Relaxed structures from a DFT study of a vacancy of Sn in SnO (P4/nmm)

They can include metastable forms, forms that only their symmetry keeps from distorting, and reference structures, such as a clean host or a free molecule. Many lattices were held, and may come from another functional. Learned potentials proposed many of the starting structures, and made any amorphous part.

A supercell with the defect (60 O and 59 Sn atoms, charge -2), relaxed in r2SCAN:
119
Lattice="-3.8079 -7.6159 9.8774 7.6159 3.8079 9.8774 -7.6159 11.4238 0" pbc="T T T"
Sn -2.839 4.692 1.139
Sn -6.707 8.605 1.124
Sn -0.954 -0.955 3.768
Sn -0.946 2.846 3.767
Sn -4.764 2.857 3.772
Sn -4.752 6.661 3.773
Sn -0.952 6.659 3.784
Sn -4.754 10.474 3.772
O -0.955 -2.852 4.932
O -2.861 -0.95 4.925
O -0.955 0.94 4.933
O -4.763 0.954 4.93
O 2.858 0.952 4.946
O -2.856 2.85 4.928
O -4.751 4.759 4.943
O -0.954 4.752 4.931
O -6.659 6.663 4.926
O -2.843 6.657 4.946
O -4.748 8.563 4.931
O -0.957 8.574 4.93
O -6.66 10.468 4.922
O 0.951 2.85 4.952
O -2.849 10.484 4.957
Sn -2.859 -2.857 6.093
Sn -2.86 0.947 6.079
Sn 0.951 0.944 6.096
Sn -6.659 4.763 6.1
Sn -2.851 4.752 6.088
Sn 0.943 4.754 6.106
Sn -6.659 8.566 6.08
Sn -2.853 8.571 6.099
Sn -2.862 12.383 6.108
Sn -4.74 -1.011 8.731
Sn -0.951 -0.966 8.726
Sn -8.579 2.833 8.745
Sn -4.77 2.85 8.733
Sn -0.94 2.863 8.733
Sn 2.868 2.879 8.747
Sn -8.543 6.648 8.7
Sn -4.757 6.679 8.728
Sn -0.969 6.724 8.733
Sn 2.828 6.691 8.712
Sn -4.782 10.489 8.702
Sn -0.973 10.557 8.738
O -2.767 -4.766 9.836
O -8.476 0.869 9.834
O 2.783 0.925 9.824
O -8.493 4.788 9.82
O 2.767 4.844 9.834
O 4.713 6.676 9.799
O -2.943 10.48 9.838
O 1.002 10.46 9.802
O -4.72 -2.925 9.882
O -0.931 -2.856 9.868
O -6.602 -1.026 9.886
O -2.852 -0.978 9.891
O 0.931 -0.969 9.88
O -4.749 0.931 9.854
O -0.957 0.944 9.873
O -6.641 2.843 9.91
O -2.854 2.856 9.88
O 0.931 2.87 9.912
O -4.752 4.768 9.874
O -0.96 4.782 9.854
O -6.641 6.681 9.878
O -2.857 6.691 9.893
O 0.892 6.74 9.888
O -4.778 8.568 9.869
O -0.99 8.639 9.885
O 2.858 8.568 9.906
O -10.256 2.829 9.999
O 4.547 2.882 10
O 6.677 4.934 10.031
O -0.961 12.202 10.034
Sn -2.884 -6.739 11.003
Sn -2.831 -2.925 11.019
Sn 0.953 -2.856 11.029
Sn -6.659 0.911 11.018
Sn -2.857 0.937 11.022
Sn 0.967 0.95 11.022
Sn 4.791 1.027 11.006
Sn 4.806 4.724 11
Sn -6.678 4.762 11.02
Sn -2.851 4.774 11.023
Sn 0.95 4.802 11.019
Sn -2.879 8.638 11.021
Sn 0.938 8.637 11.018
Sn 2.848 2.853 13.645
Sn -0.958 -4.762 13.661
Sn -0.961 -0.954 13.675
Sn 2.856 -0.955 13.662
Sn -4.766 2.868 13.668
Sn -0.949 2.855 13.673
Sn -4.762 6.67 13.659
Sn -0.951 6.671 13.668
Sn -0.957 10.472 13.652
O 0.95 -4.753 14.81
O -0.962 -2.854 14.833
O 0.946 -0.962 14.823
O 4.755 -0.959 14.833
O -2.866 -0.95 14.828
O 2.855 0.95 14.814
O -0.959 0.951 14.828
O -2.859 2.868 14.822
O 0.945 2.852 14.827
O -4.761 4.77 14.818
O -0.95 4.762 14.825
O -2.854 6.663 14.811
O 0.949 6.667 14.827
O -4.759 8.561 14.82
O -0.953 8.569 14.829
Sn 0.948 -2.857 15.983
Sn 0.957 0.946 15.984
Sn -2.867 0.958 15.983
Sn -2.854 4.764 15.983
Sn 0.957 4.76 15.981
Sn -2.853 8.567 15.987
Sn 2.88 -1.034 18.613
Sn -0.922 2.829 18.589
